Relaxed surfaces of PrBi7Ti6O24 (P1)

Miller indices refer to the conventional cell with roughly a = 5.4 Å, b = 5.5 Å, c = 17.0 Å, alpha = 90.0°, beta = 81.2°, gamma = 89.6°. A slab's termination, or an adsorbate's site, needn't be the most stable one. Unless it was free, the lattice is the bulk crystal's, which may come from another functional.

A (010) slab with H added as an adsorbate (14 Bi, 1 H, 48 O, 2 Pr and 12 Ti atoms, net moment 1 μB), relaxed in r2SCAN with the first 53 atoms held:
77
Lattice="5.4452 0 0 -2.7103 16.6252 0 0 0 26.2796" pbc="T T F"
O 1.339 14.746 6.46
O 0.101 6.113 6.583
O 1.272 1.682 6.843
O -1.516 14.755 6.797
Bi 2.44 13.095 7.119
Bi 1.696 7.168 7.335
O 0.309 12.278 7.26
O 0.476 8.924 7.419
O 2.94 3.912 7.553
Pr 2.672 16.619 7.703
Ti -0.035 14.704 7.773
Ti 2.571 2.19 7.922
Bi -0.432 4.648 8.013
Ti 0.117 10.595 8.036
O 0.163 16.546 8.128
O 4.422 1.941 8.919
O 1.827 14.203 8.888
O -1.385 10.795 9.048
O 3.933 6.047 9.187
O 1.143 6.208 9.184
O 1.33 10.789 9.336
O -0.906 14.321 9.435
O 1.705 2.07 9.543
O -2.452 16.463 10.197
O 2.747 8.48 10.263
Bi -0.342 7.401 10.422
Bi 2.501 0.132 10.499
Ti -0.016 2.121 10.519
Ti 2.714 10.205 10.527
Ti 2.713 14.536 10.529
Bi -0.275 12.255 10.569
Bi 2.335 4.837 10.661
O 0.086 3.87 10.861
O 2.947 12.613 10.894
O -1.109 10.445 11.722
O 4.07 1.557 11.764
O 3.863 6.155 11.839
O 1.382 14.869 11.757
O 1.143 6.156 11.941
O 1.352 1.535 12.021
O 1.622 10.435 12.084
O -1.394 14.842 12.109
O 2.789 3.86 12.909
O 0.257 12.619 12.91
Bi -0.37 4.847 13.114
Ti 2.768 2.109 13.231
Bi 2.454 12.259 13.201
Pr 2.629 16.587 13.198
Bi 2.396 7.395 13.347
Ti -0.001 10.206 13.26
Ti -0.002 14.551 13.278
O 0.017 8.48 13.525
O 0.168 16.466 13.624
O 4.437 2.143 14.239
O 1.733 14.236 14.411
O 3.894 6.098 14.51
O 1.232 6.063 14.605
O -1.313 10.853 14.581
O 1.402 10.787 14.715
O -1.073 14.182 14.804
O 1.701 1.96 14.852
Bi 2.335 4.59 15.729
O 3.055 8.44 15.728
Ti 2.84 10.213 15.677
O -2.637 16.547 15.669
Ti -0.125 2.257 15.841
Ti 2.472 14.802 16.018
O 0.24 4 16.163
Bi -0.883 6.992 16.308
Bi 2.492 0.535 16.382
Bi -0.241 13.049 16.375
O 3.974 1.938 16.98
O 0.894 14.751 16.95
O 3.03 5.956 17.187
O -2.002 13.747 17.221
O 2.985 11.046 17.298
H 2.912 11.99 17.537

A (010) slab with H added as an adsorbate (14 Bi, 1 H, 48 O, 2 Pr and 12 Ti atoms, net moment 1 μB), relaxed in r2SCAN with the first 53 atoms held:
77
Lattice="5.4452 0 0 -2.7103 16.6252 0 0 0 26.2796" pbc="T T F"
O 1.339 14.746 6.46
O 0.101 6.113 6.583
O 1.272 1.682 6.843
O -1.516 14.755 6.797
Bi 2.44 13.095 7.119
Bi 1.696 7.168 7.335
O 0.309 12.278 7.26
O 0.476 8.924 7.419
O 2.94 3.912 7.553
Pr 2.672 16.619 7.703
Ti -0.035 14.704 7.773
Ti 2.571 2.19 7.922
Bi -0.432 4.648 8.013
Ti 0.117 10.595 8.036
O 0.163 16.546 8.128
O 4.422 1.941 8.919
O 1.827 14.203 8.888
O -1.385 10.795 9.048
O 3.933 6.047 9.187
O 1.143 6.208 9.184
O 1.33 10.789 9.336
O -0.906 14.321 9.435
O 1.705 2.07 9.543
O -2.452 16.463 10.197
O 2.747 8.48 10.263
Bi -0.342 7.401 10.422
Bi 2.501 0.132 10.499
Ti -0.016 2.121 10.519
Ti 2.714 10.205 10.527
Ti 2.713 14.536 10.529
Bi -0.275 12.255 10.569
Bi 2.335 4.837 10.661
O 0.086 3.87 10.861
O 2.947 12.613 10.894
O -1.109 10.445 11.722
O 4.07 1.557 11.764
O 3.863 6.155 11.839
O 1.382 14.869 11.757
O 1.143 6.156 11.941
O 1.352 1.535 12.021
O 1.622 10.435 12.084
O -1.394 14.842 12.109
O 2.789 3.86 12.909
O 0.257 12.619 12.91
Bi -0.37 4.847 13.114
Ti 2.768 2.109 13.231
Bi 2.454 12.259 13.201
Pr 2.629 16.587 13.198
Bi 2.396 7.395 13.347
Ti -0.001 10.206 13.26
Ti -0.002 14.551 13.278
O 0.017 8.48 13.525
O 0.168 16.466 13.624
O 4.461 2.153 14.227
O 1.717 14.301 14.433
O 3.903 6.12 14.526
O -1.353 10.841 14.454
O 1.244 6.059 14.597
O 1.362 10.827 14.731
O -1.129 14.055 14.82
O 1.754 1.954 14.891
O -2.577 16.571 15.618
Bi 2.358 4.615 15.734
Ti 2.864 10.313 15.676
Ti -0.089 2.254 15.813
O 3.104 8.525 15.855
Ti 2.696 14.821 15.946
O 0.259 3.986 16.151
Bi -0.891 7.042 16.33
Bi 2.534 0.51 16.418
Bi -0.44 12.826 16.482
O 3.295 11.486 16.949
O 4.047 1.883 16.985
O 1.159 14.628 17.144
O 3.021 5.981 17.196
O -1.657 14.287 17.329
H 1.503 14.507 18.038

A (010) slab with H added as an adsorbate (14 Bi, 1 H, 48 O, 2 Pr and 12 Ti atoms, net moment 1 μB), relaxed in r2SCAN with the first 53 atoms held:
77
Lattice="5.4452 0 0 -2.7103 16.6252 0 0 0 26.2796" pbc="T T F"
O -1.737 14.326 6.427
O 2.972 5.966 6.584
O 3.941 1.709 6.914
O 3.314 11.565 6.894
O 1.005 14.903 6.893
Bi -0.397 12.969 7.203
Bi -0.943 7.053 7.428
O 0.235 3.894 7.571
Bi 2.7 0.177 7.725
Ti 2.575 14.844 7.761
O 3.08 8.546 7.893
Ti -0.131 2.195 8.001
Bi 2.324 4.596 8.044
Ti 2.857 10.347 8.102
O -2.618 16.622 8.159
O -1.028 14.133 8.941
O 1.691 1.954 8.956
O 1.344 10.848 9.043
O 1.222 6.036 9.186
O 3.884 6.107 9.241
O -1.39 10.802 9.373
O 1.792 14.356 9.437
O 4.438 2.147 9.573
O 0.168 16.466 10.155
O 0.017 8.48 10.255
Bi 2.396 7.395 10.432
Ti 2.768 2.109 10.548
Ti -0.001 10.206 10.52
Ti -0.002 14.551 10.502
Bi 2.454 12.259 10.578
Pr 2.629 16.587 10.582
Bi -0.37 4.847 10.665
O 2.789 3.86 10.87
O 0.257 12.619 10.869
O 1.622 10.435 11.696
O -1.394 14.842 11.67
O 1.352 1.535 11.759
O 1.143 6.156 11.839
O 3.863 6.155 11.941
O 4.07 1.557 12.016
O 1.382 14.869 12.022
O -1.109 10.445 12.058
O 0.086 3.87 12.918
O 2.947 12.613 12.885
Bi 2.335 4.837 13.118
Bi -0.275 12.255 13.21
Bi 2.501 0.132 13.281
Ti -0.016 2.121 13.261
Ti 2.714 10.205 13.253
Ti 2.713 14.536 13.251
Bi -0.342 7.401 13.358
O 2.747 8.48 13.517
O -2.452 16.463 13.582
O 1.661 1.981 14.326
O -0.94 14.271 14.353
O 1.342 10.79 14.459
O 3.953 6.055 14.623
O 1.165 6.215 14.59
O -1.379 10.777 14.724
O 4.36 1.973 14.812
O 1.795 14.243 14.892
O 0.083 16.523 15.633
Ti 0.114 10.586 15.742
Bi -0.372 4.668 15.768
Ti 2.713 2.223 15.908
Ti -0.108 14.71 16.012
Pr 5.268 0.008 16.053
O 3.035 3.928 16.349
O 0.471 8.903 16.35
Bi 1.756 7.202 16.411
O 0.279 12.261 16.532
Bi 2.395 13.117 16.651
O -1.591 14.797 16.986
O 1.25 1.67 17.157
O 0.221 6.085 17.216
O 1.273 14.749 17.322
H 1.11 2.182 17.958

A (010) slab with H added as an adsorbate (14 Bi, 1 H, 48 O, 2 Pr and 12 Ti atoms, net moment 1 μB), relaxed in r2SCAN with the first 53 atoms held:
77
Lattice="5.4452 0 0 -2.7103 16.6252 0 0 0 26.2796" pbc="T T F"
O -1.737 14.326 6.427
O 2.972 5.966 6.584
O 3.941 1.709 6.914
O 3.314 11.565 6.894
O 1.005 14.903 6.893
Bi -0.397 12.969 7.203
Bi -0.943 7.053 7.428
O 0.235 3.894 7.571
Bi 2.7 0.177 7.725
Ti 2.575 14.844 7.761
O 3.08 8.546 7.893
Ti -0.131 2.195 8.001
Bi 2.324 4.596 8.044
Ti 2.857 10.347 8.102
O -2.618 16.622 8.159
O -1.028 14.133 8.941
O 1.691 1.954 8.956
O 1.344 10.848 9.043
O 1.222 6.036 9.186
O 3.884 6.107 9.241
O -1.39 10.802 9.373
O 1.792 14.356 9.437
O 4.438 2.147 9.573
O 0.168 16.466 10.155
O 0.017 8.48 10.255
Bi 2.396 7.395 10.432
Ti 2.768 2.109 10.548
Ti -0.001 10.206 10.52
Ti -0.002 14.551 10.502
Bi 2.454 12.259 10.578
Pr 2.629 16.587 10.582
Bi -0.37 4.847 10.665
O 2.789 3.86 10.87
O 0.257 12.619 10.869
O 1.622 10.435 11.696
O -1.394 14.842 11.67
O 1.352 1.535 11.759
O 1.143 6.156 11.839
O 3.863 6.155 11.941
O 4.07 1.557 12.016
O 1.382 14.869 12.022
O -1.109 10.445 12.058
O 0.086 3.87 12.918
O 2.947 12.613 12.885
Bi 2.335 4.837 13.118
Bi -0.275 12.255 13.21
Bi 2.501 0.132 13.281
Ti -0.016 2.121 13.261
Ti 2.714 10.205 13.253
Ti 2.713 14.536 13.251
Bi -0.342 7.401 13.358
O 2.747 8.48 13.517
O -2.452 16.463 13.582
O 1.672 1.993 14.285
O 1.334 10.77 14.416
O -0.971 14.269 14.379
O 1.182 6.162 14.507
O 3.979 6.051 14.678
O -1.381 10.799 14.736
O 4.388 2.118 14.813
O 1.689 14.202 14.839
O 2.812 0.021 15.685
Bi -0.433 4.431 15.68
Ti 0.133 10.368 15.697
O 0.403 8.546 15.948
Ti 2.528 2.251 16.022
Bi 2.073 7.233 16.048
Ti -0.163 14.852 16.002
Pr 5.291 0.195 16.109
O 3.039 4.031 16.365
Bi 2.356 13.058 16.56
O 0.524 11.679 16.828
O -1.7 14.882 16.917
O 1.097 1.873 17.016
O 0.782 5.897 17.258
O 1.084 14.51 17.321
H 1.367 5.237 17.662

A (010) slab (14 Bi, 48 O, 2 Pr and 12 Ti atoms), relaxed in r2SCAN with the first 53 atoms held:
76
Lattice="5.4452 0 0 -2.7103 16.6252 0 0 0 26.2796" pbc="T T F"
O 1.339 14.746 6.46
O 0.101 6.113 6.583
O 1.272 1.682 6.843
O -1.516 14.755 6.797
Bi 2.44 13.095 7.119
Bi 1.696 7.168 7.335
O 0.309 12.278 7.26
O 0.476 8.924 7.419
O 2.94 3.912 7.553
Pr 2.672 16.619 7.703
Ti -0.035 14.704 7.773
Ti 2.571 2.19 7.922
Bi -0.432 4.648 8.013
Ti 0.117 10.595 8.036
O 0.163 16.546 8.128
O 4.422 1.941 8.919
O 1.827 14.203 8.888
O -1.385 10.795 9.048
O 3.933 6.047 9.187
O 1.143 6.208 9.184
O 1.33 10.789 9.336
O -0.906 14.321 9.435
O 1.705 2.07 9.543
O -2.452 16.463 10.197
O 2.747 8.48 10.263
Bi -0.342 7.401 10.422
Bi 2.501 0.132 10.499
Ti -0.016 2.121 10.519
Ti 2.714 10.205 10.527
Ti 2.713 14.536 10.529
Bi -0.275 12.255 10.569
Bi 2.335 4.837 10.661
O 0.086 3.87 10.861
O 2.947 12.613 10.894
O -1.109 10.445 11.722
O 4.07 1.557 11.764
O 3.863 6.155 11.839
O 1.382 14.869 11.757
O 1.143 6.156 11.941
O 1.352 1.535 12.021
O 1.622 10.435 12.084
O -1.394 14.842 12.109
O 2.789 3.86 12.909
O 0.257 12.619 12.91
Bi -0.37 4.847 13.114
Ti 2.768 2.109 13.231
Bi 2.454 12.259 13.201
Pr 2.629 16.587 13.198
Bi 2.396 7.395 13.347
Ti -0.001 10.206 13.26
Ti -0.002 14.551 13.278
O 0.017 8.48 13.525
O 0.168 16.466 13.624
O 4.438 2.148 14.206
O 1.796 14.356 14.343
O -1.391 10.799 14.407
O 3.883 6.11 14.539
O 1.222 6.036 14.591
O 1.343 10.843 14.734
O 1.691 1.956 14.823
O -1.021 14.13 14.839
O -2.615 16.621 15.617
Bi 2.322 4.595 15.733
Ti 2.856 10.349 15.678
Ti -0.129 2.193 15.777
O 3.083 8.551 15.899
Ti 2.576 14.844 16.02
Bi 2.703 0.174 16.057
O 0.233 3.895 16.205
Bi -0.946 7.05 16.356
Bi -0.398 12.969 16.58
O 3.946 1.704 16.868
O 3.306 11.583 16.878
O 1.009 14.909 16.889
O 2.965 5.964 17.195
O -1.729 14.335 17.353

A (010) slab (14 Bi, 48 O, 2 Pr and 12 Ti atoms), relaxed in HSE06+D4 with the first 53 atoms held:
76
Lattice="5.4452 0 0 -2.7103 16.6252 0 0 0 26.2796" pbc="T T F"
O 1.339 14.746 6.46
O 0.101 6.113 6.583
O 1.272 1.682 6.843
O -1.516 14.755 6.797
Bi 2.44 13.095 7.119
Bi 1.696 7.168 7.335
O 0.309 12.278 7.26
O 0.476 8.924 7.419
O 2.94 3.912 7.553
Pr 2.672 16.619 7.703
Ti -0.035 14.704 7.773
Ti 2.571 2.19 7.922
Bi -0.432 4.648 8.013
Ti 0.117 10.595 8.036
O 0.163 16.546 8.128
O 4.422 1.941 8.919
O 1.827 14.203 8.888
O -1.385 10.795 9.048
O 3.933 6.047 9.187
O 1.143 6.208 9.184
O 1.33 10.789 9.336
O -0.906 14.321 9.435
O 1.705 2.07 9.543
O -2.452 16.463 10.197
O 2.747 8.48 10.263
Bi -0.342 7.401 10.422
Bi 2.501 0.132 10.499
Ti -0.016 2.121 10.519
Ti 2.714 10.205 10.527
Ti 2.713 14.536 10.529
Bi -0.275 12.255 10.569
Bi 2.335 4.837 10.661
O 0.086 3.87 10.861
O 2.947 12.613 10.894
O -1.109 10.445 11.722
O 4.07 1.557 11.764
O 3.863 6.155 11.839
O 1.382 14.869 11.757
O 1.143 6.156 11.941
O 1.352 1.535 12.021
O 1.622 10.435 12.084
O -1.394 14.842 12.109
O 2.789 3.86 12.909
O 0.257 12.619 12.91
Bi -0.37 4.847 13.114
Ti 2.768 2.109 13.231
Bi 2.454 12.259 13.201
Pr 2.629 16.587 13.198
Bi 2.396 7.395 13.347
Ti -0.001 10.206 13.26
Ti -0.002 14.551 13.278
O 0.017 8.48 13.525
O 0.168 16.466 13.624
O 4.433 2.134 14.188
O 1.78 14.362 14.326
O -1.392 10.799 14.385
O 3.882 6.111 14.514
O 1.228 6.034 14.574
O 1.353 10.845 14.718
O 1.69 1.947 14.803
O -1.04 14.14 14.81
Ti 2.862 10.346 15.647
O -2.619 16.618 15.59
Ti -0.128 2.188 15.743
Bi 2.317 4.599 15.697
O 3.081 8.555 15.857
Bi 2.707 0.189 16.019
Ti 2.563 14.852 15.987
O 0.242 3.876 16.154
Bi -0.958 7.06 16.31
Bi -0.413 12.981 16.532
O 3.955 1.7 16.823
O 3.321 11.561 16.838
O 0.999 14.91 16.836
O 2.973 5.964 17.141
O -1.755 14.319 17.304

A (010) slab with H added as an adsorbate (14 Bi, 1 H, 48 O, 2 Pr and 12 Ti atoms, net moment 1 μB), relaxed in HSE06+D4 with the first 53 atoms held:
77
Lattice="5.4452 0 0 -2.7103 16.6252 0 0 0 26.2796" pbc="T T F"
O 1.339 14.746 6.46
O 0.101 6.113 6.583
O 1.272 1.682 6.843
O -1.516 14.755 6.797
Bi 2.44 13.095 7.119
Bi 1.696 7.168 7.335
O 0.309 12.278 7.26
O 0.476 8.924 7.419
O 2.94 3.912 7.553
Pr 2.672 16.619 7.703
Ti -0.035 14.704 7.773
Ti 2.571 2.19 7.922
Bi -0.432 4.648 8.013
Ti 0.117 10.595 8.036
O 0.163 16.546 8.128
O 4.422 1.941 8.919
O 1.827 14.203 8.888
O -1.385 10.795 9.048
O 3.933 6.047 9.187
O 1.143 6.208 9.184
O 1.33 10.789 9.336
O -0.906 14.321 9.435
O 1.705 2.07 9.543
O -2.452 16.463 10.197
O 2.747 8.48 10.263
Bi -0.342 7.401 10.422
Bi 2.501 0.132 10.499
Ti -0.016 2.121 10.519
Ti 2.714 10.205 10.527
Ti 2.713 14.536 10.529
Bi -0.275 12.255 10.569
Bi 2.335 4.837 10.661
O 0.086 3.87 10.861
O 2.947 12.613 10.894
O -1.109 10.445 11.722
O 4.07 1.557 11.764
O 3.863 6.155 11.839
O 1.382 14.869 11.757
O 1.143 6.156 11.941
O 1.352 1.535 12.021
O 1.622 10.435 12.084
O -1.394 14.842 12.109
O 2.789 3.86 12.909
O 0.257 12.619 12.91
Bi -0.37 4.847 13.114
Ti 2.768 2.109 13.231
Bi 2.454 12.259 13.201
Pr 2.629 16.587 13.198
Bi 2.396 7.395 13.347
Ti -0.001 10.206 13.26
Ti -0.002 14.551 13.278
O 0.017 8.48 13.525
O 0.168 16.466 13.624
O 4.432 2.132 14.224
O 1.724 14.233 14.398
O 3.892 6.102 14.486
O 1.235 6.064 14.586
O -1.32 10.846 14.561
O 1.406 10.786 14.696
O 1.699 1.959 14.83
O -1.078 14.184 14.779
Ti 2.838 10.21 15.646
O -2.633 16.531 15.638
Bi 2.326 4.595 15.688
O 3.052 8.448 15.697
Ti -0.122 2.251 15.805
Ti 2.471 14.8 15.991
O 0.245 3.981 16.107
Bi 2.505 0.549 16.34
Bi -0.901 6.998 16.269
Bi -0.24 13.064 16.336
O 3.99 1.93 16.938
O 0.902 14.74 16.913
O 3.025 5.953 17.133
O -2.002 13.739 17.169
O 2.976 11.039 17.254
H 2.913 11.981 17.49

A (001) slab (7 Bi, 24 O, 1 Pr and 6 Ti atoms), relaxed in r2SCAN with the first 14 atoms held:
38
Lattice="5.4107 0 0 -0.0122 5.4452 0 0 0 30.5265" pbc="T T F"
Bi 0.14 0.364 13.004
Bi 2.619 3.095 12.999
O 1.437 1.614 14.249
O 4.142 1.613 14.243
O 1.321 4.336 14.245
O 4.034 4.338 14.245
Bi 2.865 0.418 15.562
Bi 5.312 3.129 15.552
O 3.06 2.668 16.529
O 5.102 5.415 16.539
Ti 2.718 2.769 18.279
Ti 0.014 5.437 18.29
O 1.602 1.089 18.436
O 1.19 3.83 18.393
O 4.949 2.476 8.039
O 3.224 5.2 8.041
Bi 5.333 0.334 8.224
Bi 2.848 3.053 8.226
O 1.622 1.508 9.671
O 1.149 4.229 9.666
O 4.467 0.899 10.137
O 3.717 3.621 10.135
Ti 2.721 0.04 10.221
Ti 0.049 2.763 10.223
O 0.327 2.722 11.961
O 2.437 5.432 11.96
O 4.198 1.404 18.925
O 3.965 4.143 18.903
Bi 2.807 0.205 20.277
O 2.378 2.587 20.543
Pr 5.38 2.83 20.506
O 0.365 5.368 20.549
O 4.135 1.333 22.126
O 4.029 4.025 22.231
Ti 0.125 0.03 22.349
Ti 2.649 2.757 22.352
O 1.25 3.893 22.642
O 1.433 1.218 22.734
